Relaxed structures from a DFT study of these cases:
- the reaction RuO4 → RuO4* (between the inhibitors) at a full inhibitor layer of aniline (bound by aniline → C6H6N* + ½ H2; 5.4 per nm²), less one molecule per cell, on bare Cu(111)
- the reaction RuO4 → RuO3* + O* at a full inhibitor layer of aniline (bound by aniline → C6H6N* + ½ H2; 5.4 per nm²), less one molecule per cell, on bare Cu(111)
- the reaction [C6H5N]H* + RuO4 → [C6H5N]ORuO2(OH)* at a full inhibitor layer of aniline (bound by aniline → C6H6N* + ½ H2; 5.4 per nm²), less one molecule per cell, on bare Cu(111)
- the reaction [C6H5N]H* + RuO4 → [C6H5N]ORuO2(OH)* at a full inhibitor layer of aniline (bound by aniline → C6H6N* + ½ H2; 5.4 per nm²) on bare Cu(111)
- RuO4 adsorbed on a full inhibitor layer of aniline (bound by aniline → C6H6N* + ½ H2; 5.4 per nm²) on bare Cu(111)
- RuO4 adsorbed on a full inhibitor layer of aniline (bound by aniline → C6H6N* + ½ H2; 5.4 per nm²), less one molecule per cell, on bare Cu(111)
- the reaction RuO4 → RuO3* + O* at a full inhibitor layer of aniline (bound by aniline → C6H6N* + ½ H2; 5.4 per nm²) on bare Cu(111)

They can include metastable forms and reference structures, such as a clean host or a free molecule. Learned potentials proposed many of the starting structures, and made any amorphous part.

A slab (C48Cu108H48N8O4Ru), relaxed in r2SCAN+rVV10 with the first 54 atoms held:
217
Lattice="13.0813 0 0 -6.5407 11.3288 0 0 0 30" pbc="T T F"
Cu 2.907 0 6
Cu 7.267 0 6
Cu 11.628 0 6
Cu 0.727 1.259 6
Cu 5.087 1.259 6
Cu 9.448 1.259 6
Cu -1.454 2.518 6
Cu 2.907 2.518 6
Cu 7.267 2.518 6
Cu 0.727 3.776 6
Cu 5.087 3.776 6
Cu 9.448 3.776 6
Cu -1.454 5.035 6
Cu 2.907 5.035 6
Cu 7.267 5.035 6
Cu -3.634 6.294 6
Cu 0.727 6.294 6
Cu 5.087 6.294 6
Cu -1.454 7.553 6
Cu 2.907 7.553 6
Cu 7.267 7.553 6
Cu -3.634 8.811 6
Cu 0.727 8.811 6
Cu 5.087 8.811 6
Cu -5.814 10.07 6
Cu -1.453 10.07 6
Cu 2.907 10.07 6
Cu 1.454 0 8.056
Cu 5.814 0 8.056
Cu 10.174 0 8.056
Cu -0.727 1.259 8.056
Cu 3.634 1.259 8.056
Cu 7.994 1.259 8.056
Cu 1.454 2.518 8.056
Cu 5.814 2.518 8.056
Cu 10.174 2.518 8.056
Cu -0.727 3.776 8.056
Cu 3.634 3.776 8.056
Cu 7.994 3.776 8.056
Cu -2.907 5.035 8.056
Cu 1.454 5.035 8.056
Cu 5.814 5.035 8.056
Cu -0.727 6.294 8.056
Cu 3.634 6.294 8.056
Cu 7.994 6.294 8.056
Cu -2.907 7.553 8.056
Cu 1.454 7.553 8.056
Cu 5.814 7.553 8.056
Cu -5.087 8.811 8.056
Cu -0.727 8.811 8.056
Cu 3.634 8.811 8.056
Cu -2.907 10.07 8.056
Cu 1.454 10.07 8.056
Cu 5.814 10.07 8.056
Cu 8.683 0.003 10.065
Cu 6.527 1.211 10.09
Cu 2.172 1.283 10.14
Cu 10.898 1.257 10.099
Cu 4.347 2.502 10.087
Cu 8.715 2.521 10.085
Cu 10.893 3.746 10.089
Cu 2.183 3.78 10.111
Cu 6.49 3.75 10.094
Cu 0.016 5.044 10.078
Cu 4.328 5.007 10.134
Cu 8.744 4.996 10.13
Cu -2.225 6.277 10.095
Cu 2.193 6.319 10.121
Cu 6.56 6.273 10.089
Cu 0.025 7.545 10.13
Cu 4.37 7.541 10.079
Cu 8.719 7.543 10.15
Cu -2.192 8.791 10.069
Cu 2.173 8.8 10.077
Cu -0.04 10.044 10.129
Cu 4.387 10.041 10.064
Cu -4.354 10.057 10.112
Cu -6.519 11.32 10.097
Cu -2.229 11.307 10.125
Cu -0.022 2.476 10.158
Cu 6.54 8.747 10.168
Cu -1.432 5.034 12.023
Cu -1.44 7.499 12.038
Cu 2.919 10.158 11.978
Cu 11.632 0.009 12.064
Cu 5.085 1.217 12.065
Cu 9.417 1.225 12.085
Cu 7.255 2.445 12.063
Cu 0.717 3.761 12.074
Cu 7.256 4.926 12.055
Cu 5.123 6.251 12.057
Cu 3.027 7.664 12.131
Cu 7.263 10.016 12.076
Cu 2.824 0.082 12.2
Cu -1.452 2.533 12.238
Cu 2.959 2.611 12.173
Cu 5.115 3.742 12.241
Cu 9.429 3.661 12.235
Cu 2.85 5.164 12.182
Cu 9.436 6.212 12.238
Cu 0.705 6.301 12.236
Cu -3.62 8.787 12.162
Cu 0.792 8.799 12.176
Cu 5.153 8.822 12.23
Cu -1.555 10.032 12.15
Cu 0.677 11.308 12.228
Cu 0.689 1.242 12.279
Cu 7.277 7.434 12.297
N 3.961 3.323 13.82
N 10.761 3.31 13.848
N 1.891 5.992 13.815
N 3.89 8.611 13.764
N -2.632 9.373 13.81
N 0.551 10.058 13.752
N 1.813 0.756 13.874
H 7.292 4.222 13.923
N 8.373 6.741 13.882
H -1.548 6.857 13.939
H -2.348 4.313 14.043
H 2.326 6.884 14.049
H 3.402 9.485 13.973
H -0.355 9.636 13.959
H 3.507 4.195 14.089
H 7.109 9.669 14.076
H 5.168 0.897 14.193
H 2.27 1.614 14.177
H 0.737 3.575 14.234
H -4.305 7.603 14.246
H -3.071 10.225 14.156
H 5.107 6.246 14.316
H 11.611 0.786 14.366
H 8.357 0.97 14.529
C 7.602 4.625 14.895
C -1.69 7.364 14.902
C 1.516 0.037 15.044
C 4.329 2.71 15.032
C 1.559 5.406 15.045
C 8.145 5.91 14.995
C 4.291 8.122 15.02
C -2.251 8.644 14.956
C -5.638 10.11 15.024
C 1.092 10.335 15.029
C 4.937 1.455 15.106
C 10.901 2.689 15.102
C 0.98 4.14 15.139
C 4.893 6.874 15.186
C 8.227 0.233 15.322
C 11.382 1.382 15.251
H 0.421 8.469 15.845
H 7.002 2.826 15.879
C 7.418 3.817 16.006
H -0.909 5.689 15.976
H 3.609 9.883 16.042
C -1.335 6.68 16.054
H 6.785 8.41 16.127
C 0.874 9.425 16.07
C 4.061 3.379 16.236
H 3.585 4.349 16.204
H 10.248 4.434 16.167
C 1.836 6.097 16.235
H 2.283 7.081 16.187
C 4.052 8.902 16.16
C -2.45 9.202 16.225
C 7.239 9.388 16.187
C 1.879 0.556 16.297
C 5.265 0.9 16.335
H 2.361 1.524 16.347
C 10.636 3.427 16.265
C 8.477 6.358 16.283
H -2.901 10.182 16.299
H 0.259 2.601 16.424
C 0.7 3.584 16.376
H -4.181 7.346 16.407
H -0.805 11.258 16.373
C 11.624 0.861 16.512
C 5.214 6.416 16.454
C 8.527 0.564 16.635
H 5.677 5.448 16.562
H 5.481 11.188 16.601
H 8.93 1.543 16.848
C 7.746 4.284 17.275
C -1.519 7.259 17.304
C 8.269 5.564 17.402
C 4.368 8.435 17.425
C -2.081 8.527 17.378
C 1.185 9.757 17.378
C -5.474 9.912 17.423
C 5.002 1.576 17.52
C 4.396 2.825 17.46
C 10.879 2.904 17.525
C 1.548 5.538 17.47
C -4.897 11.176 17.466
C 0.979 4.274 17.551
C 4.948 7.182 17.583
C 11.389 1.617 17.657
C 1.735 11.002 17.671
H 7.595 3.654 18.144
H -1.226 6.721 18.197
H 0.981 9.043 18.169
H -2.243 8.999 18.341
H 4.166 9.065 18.285
H 7.456 9.334 18.327
H 1.941 0.283 18.413
H 4.178 3.381 18.365
H 10.677 3.516 18.397
H 8.53 5.959 18.377
H 1.772 6.102 18.369
H 5.269 1.128 18.47
H 0.742 3.828 18.51
H 11.601 1.201 18.635
H 5.21 6.81 18.566
H 1.959 11.281 18.693
O -4.196 7.789 19.945
O -2.784 5.422 20.145
O -1.497 7.844 20.576
Ru -2.951 6.989 20.786
O -3.334 6.901 22.432

A slab (C48Cu108H48N8O4Ru), relaxed in r2SCAN+rVV10 with the first 54 atoms held:
217
Lattice="13.0813 0 0 -6.5407 11.3288 0 0 0 30" pbc="T T F"
Cu 2.907 0 6
Cu 7.267 0 6
Cu 11.628 0 6
Cu 0.727 1.259 6
Cu 5.087 1.259 6
Cu 9.448 1.259 6
Cu -1.454 2.518 6
Cu 2.907 2.518 6
Cu 7.267 2.518 6
Cu 0.727 3.776 6
Cu 5.087 3.776 6
Cu 9.448 3.776 6
Cu -1.454 5.035 6
Cu 2.907 5.035 6
Cu 7.267 5.035 6
Cu -3.634 6.294 6
Cu 0.727 6.294 6
Cu 5.087 6.294 6
Cu -1.454 7.553 6
Cu 2.907 7.553 6
Cu 7.267 7.553 6
Cu -3.634 8.811 6
Cu 0.727 8.811 6
Cu 5.087 8.811 6
Cu -5.814 10.07 6
Cu -1.453 10.07 6
Cu 2.907 10.07 6
Cu 1.454 0 8.056
Cu 5.814 0 8.056
Cu 10.174 0 8.056
Cu -0.727 1.259 8.056
Cu 3.634 1.259 8.056
Cu 7.994 1.259 8.056
Cu 1.454 2.518 8.056
Cu 5.814 2.518 8.056
Cu 10.174 2.518 8.056
Cu -0.727 3.776 8.056
Cu 3.634 3.776 8.056
Cu 7.994 3.776 8.056
Cu -2.907 5.035 8.056
Cu 1.454 5.035 8.056
Cu 5.814 5.035 8.056
Cu -0.727 6.294 8.056
Cu 3.634 6.294 8.056
Cu 7.994 6.294 8.056
Cu -2.907 7.553 8.056
Cu 1.454 7.553 8.056
Cu 5.814 7.553 8.056
Cu -5.087 8.811 8.056
Cu -0.727 8.811 8.056
Cu 3.634 8.811 8.056
Cu -2.907 10.07 8.056
Cu 1.454 10.07 8.056
Cu 5.814 10.07 8.056
Cu 8.683 0.003 10.065
Cu 6.528 1.212 10.09
Cu 2.173 1.283 10.139
Cu 10.899 1.257 10.099
Cu 4.348 2.503 10.088
Cu 8.715 2.522 10.086
Cu 10.893 3.747 10.09
Cu 2.183 3.78 10.111
Cu 6.49 3.751 10.095
Cu 0.015 5.045 10.078
Cu 4.327 5.008 10.136
Cu 8.744 4.996 10.132
Cu -2.226 6.278 10.096
Cu 2.192 6.318 10.122
Cu 6.56 6.273 10.09
Cu 0.024 7.546 10.133
Cu 4.369 7.541 10.08
Cu -2.193 8.791 10.07
Cu 2.171 8.8 10.079
Cu -0.04 10.044 10.13
Cu 4.387 10.04 10.065
Cu -4.353 10.056 10.114
Cu -6.518 11.32 10.097
Cu -2.228 11.307 10.125
Cu -0.022 2.476 10.157
Cu 8.719 7.542 10.153
Cu 6.54 8.746 10.168
Cu -1.433 5.037 12.024
Cu -1.443 7.5 12.043
Cu 2.92 10.158 11.979
Cu 11.632 0.009 12.064
Cu 5.085 1.217 12.066
Cu 9.417 1.225 12.085
Cu 7.255 2.447 12.064
Cu 0.716 3.763 12.074
Cu 7.256 4.926 12.058
Cu 5.122 6.251 12.058
Cu 3.024 7.663 12.131
Cu -1.556 10.031 12.149
Cu 7.262 10.015 12.077
Cu 2.826 0.081 12.199
Cu -1.451 2.534 12.235
Cu 2.96 2.613 12.174
Cu 5.116 3.743 12.242
Cu 9.429 3.662 12.241
Cu 2.848 5.165 12.184
Cu 9.435 6.212 12.245
Cu 0.703 6.303 12.238
Cu -3.619 8.785 12.168
Cu 0.788 8.801 12.182
Cu 5.151 8.822 12.232
Cu 0.678 11.31 12.228
Cu 0.691 1.245 12.277
Cu 7.276 7.434 12.301
N 3.963 3.326 13.822
N 10.76 3.322 13.844
N 1.886 5.995 13.817
N 3.883 8.61 13.762
N -2.625 9.37 13.818
N 0.543 10.063 13.753
N 1.821 0.76 13.868
H 7.279 4.225 13.937
N 8.371 6.74 13.889
H -2.333 4.326 14.04
H -1.513 6.867 13.973
H 3.394 9.484 13.972
H -0.371 9.658 13.959
H 3.509 4.198 14.09
H 2.324 6.885 14.051
H 7.134 9.664 14.063
H 5.172 0.901 14.198
H 2.278 1.617 14.173
H 0.721 3.583 14.237
H -3.067 10.224 14.156
H 5.097 6.243 14.318
H -4.304 7.601 14.251
H 11.601 0.795 14.357
H 8.339 0.977 14.533
C 7.594 4.628 14.908
C -1.682 7.371 14.932
C 1.515 0.043 15.037
C 4.329 2.713 15.035
C 1.553 5.409 15.048
C 8.141 5.912 15.004
C 4.285 8.122 15.02
C -2.254 8.648 14.972
C -5.635 10.115 15.013
C 1.085 10.339 15.029
C 4.935 1.456 15.11
C 10.895 2.698 15.096
C 0.97 4.145 15.143
C 11.371 1.39 15.243
C 4.886 6.874 15.186
C 8.215 0.239 15.324
H 0.424 8.468 15.844
H 6.988 2.835 15.899
C 7.41 3.824 16.022
H -0.912 5.705 16.027
H 3.605 9.885 16.038
C -1.343 6.694 16.094
H 6.765 8.423 16.118
C 0.873 9.425 16.07
C 4.057 3.381 16.238
H 3.584 4.353 16.204
H 10.244 4.441 16.164
C 1.837 6.097 16.238
H 2.287 7.08 16.19
C 4.048 8.905 16.158
C -2.471 9.213 16.236
C 7.218 9.402 16.178
C 1.865 0.568 16.291
C 5.255 0.899 16.341
H 2.353 1.532 16.341
C 10.629 3.434 16.26
C 8.481 6.36 16.29
H -2.928 10.19 16.3
H 0.253 2.605 16.427
C 0.696 3.587 16.379
H -4.174 7.347 16.407
H -0.818 11.257 16.38
C 11.611 0.864 16.503
C 5.213 6.421 16.455
C 8.518 0.568 16.637
H 5.677 5.454 16.565
H 5.466 11.191 16.589
H 8.916 1.549 16.851
C 7.746 4.291 17.288
C -1.553 7.276 17.339
C 8.281 5.567 17.411
C 4.371 8.442 17.423
C -2.12 8.543 17.398
C 1.19 9.756 17.377
C -5.522 9.939 17.416
C 4.984 1.574 17.525
C 4.385 2.826 17.462
C 10.872 2.906 17.518
C 1.556 5.535 17.473
C -4.933 11.197 17.461
C 11.378 1.617 17.65
C 0.985 4.272 17.554
C 4.953 7.191 17.583
C 1.734 11.002 17.671
H 7.593 3.663 18.157
H -1.297 6.741 18.244
H 0.999 9.036 18.165
H 4.178 9.075 18.282
H 7.361 9.379 18.321
H 1.894 0.301 18.413
H 4.164 3.38 18.368
H 10.669 3.515 18.392
H 8.562 5.955 18.384
H 1.792 6.095 18.372
H -2.306 9.021 18.355
H 5.24 1.122 18.476
H 0.761 3.821 18.513
H 11.59 1.199 18.627
H 5.232 6.829 18.565
H 1.963 11.279 18.693
O 7.305 7.649 20.04
O -3.106 6.944 20.22
O -3.842 9.618 20.263
Ru -4.283 8.051 20.753
O -4.413 7.988 22.439

A slab (C48Cu108H48N8), relaxed in r2SCAN+rVV10 with the first 54 atoms held:
212
Lattice="13.0813 0 0 -6.5407 11.3288 0 0 0 27.5" pbc="T T F"
Cu 2.907 0 6
Cu 7.267 0 6
Cu 11.628 0 6
Cu 0.727 1.259 6
Cu 5.087 1.259 6
Cu 9.448 1.259 6
Cu -1.454 2.518 6
Cu 2.907 2.518 6
Cu 7.267 2.518 6
Cu 0.727 3.776 6
Cu 5.087 3.776 6
Cu 9.448 3.776 6
Cu -1.454 5.035 6
Cu 2.907 5.035 6
Cu 7.267 5.035 6
Cu -3.634 6.294 6
Cu 0.727 6.294 6
Cu 5.087 6.294 6
Cu -1.454 7.553 6
Cu 2.907 7.553 6
Cu 7.267 7.553 6
Cu -3.634 8.811 6
Cu 0.727 8.811 6
Cu 5.087 8.811 6
Cu -5.814 10.07 6
Cu -1.453 10.07 6
Cu 2.907 10.07 6
Cu 1.454 0 8.055
Cu 5.814 0 8.055
Cu 10.174 0 8.055
Cu -0.727 1.259 8.055
Cu 3.634 1.259 8.055
Cu 7.994 1.259 8.055
Cu 1.454 2.518 8.055
Cu 5.814 2.518 8.055
Cu 10.174 2.518 8.055
Cu -0.727 3.776 8.055
Cu 3.634 3.776 8.055
Cu 7.994 3.776 8.055
Cu -2.907 5.035 8.055
Cu 1.454 5.035 8.055
Cu 5.814 5.035 8.055
Cu -0.727 6.294 8.055
Cu 3.634 6.294 8.055
Cu 7.994 6.294 8.055
Cu -2.907 7.553 8.055
Cu 1.454 7.553 8.055
Cu 5.814 7.553 8.055
Cu -5.087 8.811 8.055
Cu -0.727 8.811 8.055
Cu 3.634 8.811 8.055
Cu -2.907 10.07 8.055
Cu 1.454 10.07 8.055
Cu 5.814 10.07 8.055
Cu 8.682 0.003 10.063
Cu 6.528 1.211 10.089
Cu 2.172 1.283 10.141
Cu 10.898 1.256 10.098
Cu 4.347 2.502 10.086
Cu 8.715 2.522 10.086
Cu 10.893 3.746 10.09
Cu 2.183 3.78 10.11
Cu 6.489 3.75 10.095
Cu 0.015 5.045 10.077
Cu 4.326 5.006 10.135
Cu 8.744 4.995 10.132
Cu -2.227 6.277 10.095
Cu 2.192 6.318 10.122
Cu 6.561 6.272 10.089
Cu 0.024 7.546 10.132
Cu 4.368 7.54 10.079
Cu -2.194 8.791 10.07
Cu 2.171 8.8 10.079
Cu -0.04 10.044 10.13
Cu 4.387 10.039 10.064
Cu -4.353 10.055 10.114
Cu -6.518 11.319 10.097
Cu -2.229 11.306 10.125
Cu -0.023 2.474 10.157
Cu 8.72 7.542 10.155
Cu 6.539 8.745 10.167
Cu -1.433 5.039 12.022
Cu -1.444 7.5 12.04
Cu 2.919 10.159 11.976
Cu 11.632 0.009 12.063
Cu 5.084 1.217 12.062
Cu 9.416 1.225 12.082
Cu 7.254 2.447 12.065
Cu 0.715 3.761 12.069
Cu 7.255 4.926 12.057
Cu 5.122 6.25 12.054
Cu 3.026 7.664 12.13
Cu -1.556 10.03 12.148
Cu 7.261 10.014 12.074
Cu 2.823 0.078 12.2
Cu -1.454 2.533 12.237
Cu 2.958 2.612 12.172
Cu 5.114 3.743 12.245
Cu 9.429 3.662 12.241
Cu 2.845 5.165 12.184
Cu 9.435 6.21 12.245
Cu 0.702 6.303 12.239
Cu -3.618 8.786 12.171
Cu 0.788 8.801 12.18
Cu 5.153 8.82 12.232
Cu 0.676 11.309 12.229
Cu 0.69 1.242 12.281
Cu 7.276 7.433 12.299
N 3.957 3.325 13.828
N 1.885 5.997 13.824
N 3.889 8.609 13.771
N -2.624 9.368 13.831
N 0.545 10.064 13.759
N 1.821 0.754 13.882
N 10.762 3.322 13.851
N 8.375 6.742 13.896
H 7.292 4.227 13.962
H -2.329 4.327 14.042
H -1.512 6.87 14.004
H 3.402 9.487 13.97
H -0.366 9.647 13.961
H 3.502 4.199 14.09
H 2.325 6.888 14.052
H 7.134 9.663 14.098
H 5.17 0.906 14.215
H 2.279 1.615 14.177
H -4.299 7.606 14.249
H -3.061 10.228 14.159
H 0.712 3.592 14.252
H 5.111 6.253 14.342
H 11.604 0.801 14.371
H 8.339 0.981 14.532
C 7.597 4.639 14.93
C 4.325 2.72 15.042
C 8.143 5.925 15.015
C -1.686 7.377 14.959
C 4.287 8.131 15.029
C -2.256 8.655 14.988
C -5.633 10.119 15.044
C 1.079 10.347 15.035
C 1.517 0.049 15.054
C 4.934 1.465 15.125
C 10.895 2.704 15.104
C 1.55 5.419 15.054
C 0.963 4.156 15.156
C 4.89 6.884 15.207
C 8.212 0.247 15.326
C 11.372 1.396 15.256
H 6.989 2.856 15.936
H 0.422 8.478 15.857
H 3.601 9.898 16.038
C 7.41 3.846 16.051
H -0.915 5.72 16.066
C -1.348 6.709 16.126
C 0.87 9.437 16.08
C 4.053 3.394 16.243
H 3.577 4.364 16.205
H 10.236 4.446 16.17
C 1.834 6.11 16.244
H 2.285 7.092 16.193
H 6.773 8.435 16.163
C 4.043 8.918 16.164
C -2.476 9.228 16.249
C 7.226 9.414 16.215
C 1.866 0.584 16.305
H 2.348 1.551 16.349
C 10.624 3.44 16.267
C 8.481 6.383 16.299
H -2.931 10.207 16.305
C 5.259 0.917 16.357
H 0.245 2.621 16.445
C 0.69 3.602 16.395
H -4.173 7.371 16.408
H -0.811 11.276 16.4
C 11.611 0.872 16.517
C 5.203 6.434 16.48
C 8.517 0.58 16.637
H 5.665 5.467 16.597
H 5.466 11.199 16.605
H 8.918 1.561 16.846
C 7.741 4.323 17.316
C 8.276 5.601 17.425
C -1.558 7.3 17.367
C 4.349 8.459 17.433
C -2.126 8.567 17.415
C 1.188 9.772 17.385
C -5.507 9.959 17.448
C 4.991 1.598 17.539
C 4.386 2.847 17.469
C 10.865 2.913 17.526
C 1.556 5.552 17.481
C -4.927 11.221 17.48
C 0.983 4.289 17.567
C 4.926 7.206 17.603
C 11.374 1.626 17.662
C 1.734 11.018 17.674
H 7.586 3.7 18.188
H 1.001 9.051 18.174
H -1.285 6.771 18.272
H 4.14 9.095 18.287
H 1.896 0.346 18.424
H 4.164 3.408 18.371
H 10.657 3.522 18.398
H 8.55 6.003 18.395
H 1.795 6.115 18.377
H -2.311 9.054 18.367
H 7.389 9.4 18.358
H 5.259 1.155 18.491
H 0.76 3.839 18.528
H 11.583 1.209 18.64
H 5.177 6.835 18.59
H 1.968 11.298 18.695

A slab (C48Cu108H48N8O4Ru), relaxed in r2SCAN+rVV10 with the first 54 atoms held:
217
Lattice="13.0813 0 0 -6.5407 11.3288 0 0 0 30" pbc="T T F"
Cu 2.907 0 6
Cu 7.267 0 6
Cu 11.628 0 6
Cu 0.727 1.259 6
Cu 5.087 1.259 6
Cu 9.448 1.259 6
Cu -1.454 2.518 6
Cu 2.907 2.518 6
Cu 7.267 2.518 6
Cu 0.727 3.776 6
Cu 5.087 3.776 6
Cu 9.448 3.776 6
Cu -1.454 5.035 6
Cu 2.907 5.035 6
Cu 7.267 5.035 6
Cu -3.634 6.294 6
Cu 0.727 6.294 6
Cu 5.087 6.294 6
Cu -1.454 7.553 6
Cu 2.907 7.553 6
Cu 7.267 7.553 6
Cu -3.634 8.811 6
Cu 0.727 8.811 6
Cu 5.087 8.811 6
Cu -5.814 10.07 6
Cu -1.453 10.07 6
Cu 2.907 10.07 6
Cu 1.454 0 8.056
Cu 5.814 0 8.056
Cu 10.174 0 8.056
Cu -0.727 1.259 8.056
Cu 3.634 1.259 8.056
Cu 7.994 1.259 8.056
Cu 1.454 2.518 8.056
Cu 5.814 2.518 8.056
Cu 10.174 2.518 8.056
Cu -0.727 3.776 8.056
Cu 3.634 3.776 8.056
Cu 7.994 3.776 8.056
Cu -2.907 5.035 8.056
Cu 1.454 5.035 8.056
Cu 5.814 5.035 8.056
Cu -0.727 6.294 8.056
Cu 3.634 6.294 8.056
Cu 7.994 6.294 8.056
Cu -2.907 7.553 8.056
Cu 1.454 7.553 8.056
Cu 5.814 7.553 8.056
Cu -5.087 8.811 8.056
Cu -0.727 8.811 8.056
Cu 3.634 8.811 8.056
Cu -2.907 10.07 8.056
Cu 1.454 10.07 8.056
Cu 5.814 10.07 8.056
Cu 8.682 0.003 10.065
Cu 6.528 1.211 10.09
Cu 2.173 1.284 10.135
Cu 10.898 1.257 10.1
Cu 4.348 2.502 10.087
Cu 8.715 2.522 10.085
Cu 10.893 3.746 10.09
Cu 2.184 3.781 10.11
Cu 6.49 3.751 10.096
Cu 0.016 5.045 10.078
Cu 4.328 5.007 10.136
Cu 8.743 4.996 10.131
Cu -2.226 6.276 10.095
Cu 2.193 6.319 10.123
Cu 6.561 6.274 10.09
Cu 0.025 7.545 10.131
Cu 4.37 7.541 10.08
Cu -2.194 8.791 10.073
Cu 2.172 8.8 10.079
Cu -0.041 10.044 10.131
Cu 4.386 10.04 10.064
Cu -4.353 10.054 10.111
Cu -6.519 11.319 10.095
Cu -2.227 11.306 10.124
Cu -0.023 2.477 10.158
Cu 8.72 7.543 10.157
Cu 6.54 8.745 10.168
Cu -1.431 5.036 12.022
Cu -1.442 7.499 12.036
Cu 2.918 10.159 11.978
Cu 11.633 0.009 12.064
Cu 5.084 1.216 12.065
Cu 9.416 1.225 12.084
Cu 7.254 2.446 12.065
Cu 0.717 3.76 12.073
Cu 7.255 4.927 12.058
Cu 5.124 6.251 12.057
Cu 3.029 7.666 12.132
Cu 7.261 10.014 12.075
Cu 2.827 0.071 12.186
Cu -1.452 2.534 12.241
Cu 2.96 2.612 12.169
Cu 5.115 3.741 12.248
Cu 9.428 3.662 12.235
Cu 2.851 5.163 12.182
Cu 9.434 6.21 12.243
Cu 0.708 6.301 12.24
Cu -3.619 8.79 12.178
Cu 0.79 8.799 12.178
Cu 5.156 8.824 12.235
Cu -1.558 10.031 12.156
Cu 0.675 11.308 12.23
Cu 0.691 1.239 12.269
Cu 7.278 7.437 12.304
N 3.956 3.317 13.831
N 10.749 3.322 13.85
N 1.899 5.989 13.819
N 3.893 8.617 13.768
N -2.64 9.376 13.845
N 0.537 10.055 13.753
N 1.84 0.738 13.862
H 7.29 4.222 13.946
N 8.374 6.736 13.896
H -1.556 6.878 13.934
H -2.347 4.326 14.044
H 2.346 6.876 14.049
H 3.399 9.49 13.971
H -0.372 9.635 13.953
H 2.29 1.609 14.139
H 3.506 4.194 14.092
H 5.154 0.892 14.216
H 0.696 3.596 14.249
H 7.242 9.601 14.163
H -3.062 10.238 14.185
H 5.128 6.265 14.331
H -4.289 7.592 14.255
H 11.572 0.793 14.365
H 8.306 0.979 14.547
C 7.59 4.63 14.919
C -1.702 7.36 14.908
C 1.531 0.071 15.05
C 4.317 2.708 15.046
C 8.137 5.913 15.012
C 4.298 8.138 15.026
C -2.265 8.639 14.984
C 1.067 10.332 15.034
C 4.914 1.448 15.127
C 10.87 2.698 15.102
C 1.557 5.414 15.05
C -5.581 10.121 15.091
C 0.95 4.161 15.152
C 4.907 6.894 15.198
C 8.184 0.237 15.336
C 11.341 1.387 15.251
H 0.425 8.45 15.839
H 6.973 2.843 15.913
H -0.926 5.657 15.938
C 7.395 3.832 16.035
C -1.349 6.647 16.041
H 3.593 9.894 16.04
C 0.862 9.413 16.07
C 4.048 3.382 16.248
H 3.585 4.359 16.211
H 10.209 4.436 16.172
C 1.846 6.106 16.238
H 2.314 7.08 16.186
C 4.048 8.919 16.163
C 1.813 0.688 16.279
H 2.248 1.677 16.283
C 10.595 3.429 16.267
C 8.469 6.366 16.3
H 6.855 8.473 16.302
C -2.457 9.173 16.269
C 7.273 9.47 16.286
C 5.227 0.892 16.36
H 0.171 2.659 16.445
C 0.647 3.625 16.392
H -4.18 7.35 16.416
H -2.899 10.158 16.361
H -0.844 11.25 16.401
C 11.567 0.859 16.511
C 5.215 6.438 16.47
H 5.676 5.47 16.584
H 5.406 11.179 16.595
C 8.48 0.564 16.651
H 8.868 1.547 16.869
C 7.719 4.305 17.303
C -1.529 7.199 17.303
C 8.255 5.581 17.425
C -2.079 8.469 17.404
C 4.359 8.458 17.431
C 1.172 9.741 17.379
C 1.514 0.083 17.484
C 4.953 1.568 17.544
C 4.363 2.825 17.475
C 10.828 2.898 17.525
C 1.547 5.56 17.476
C -5.534 10.109 17.505
C 0.943 4.312 17.564
C 4.939 7.206 17.595
C 11.331 1.608 17.66
C 1.703 10.991 17.68
H 7.555 3.679 18.173
H -1.248 6.641 18.188
H 0.987 9.016 18.164
H 4.156 9.09 18.288
H 1.647 0.637 18.409
H 4.143 3.383 18.378
H 10.616 3.504 18.399
H 8.517 5.982 18.399
H 1.791 6.122 18.371
H -2.215 8.916 18.382
H 5.208 1.119 18.497
H 0.696 3.877 18.525
H 11.529 1.185 18.638
H 5.201 6.839 18.58
O 7.21 9.452 18.634
H 1.926 11.265 18.705
H -3.519 10.603 18.784
O -3.403 10.304 19.7
Ru -4.895 9.296 20.267
O -4.412 7.69 20.421
O -5.742 10.21 21.401
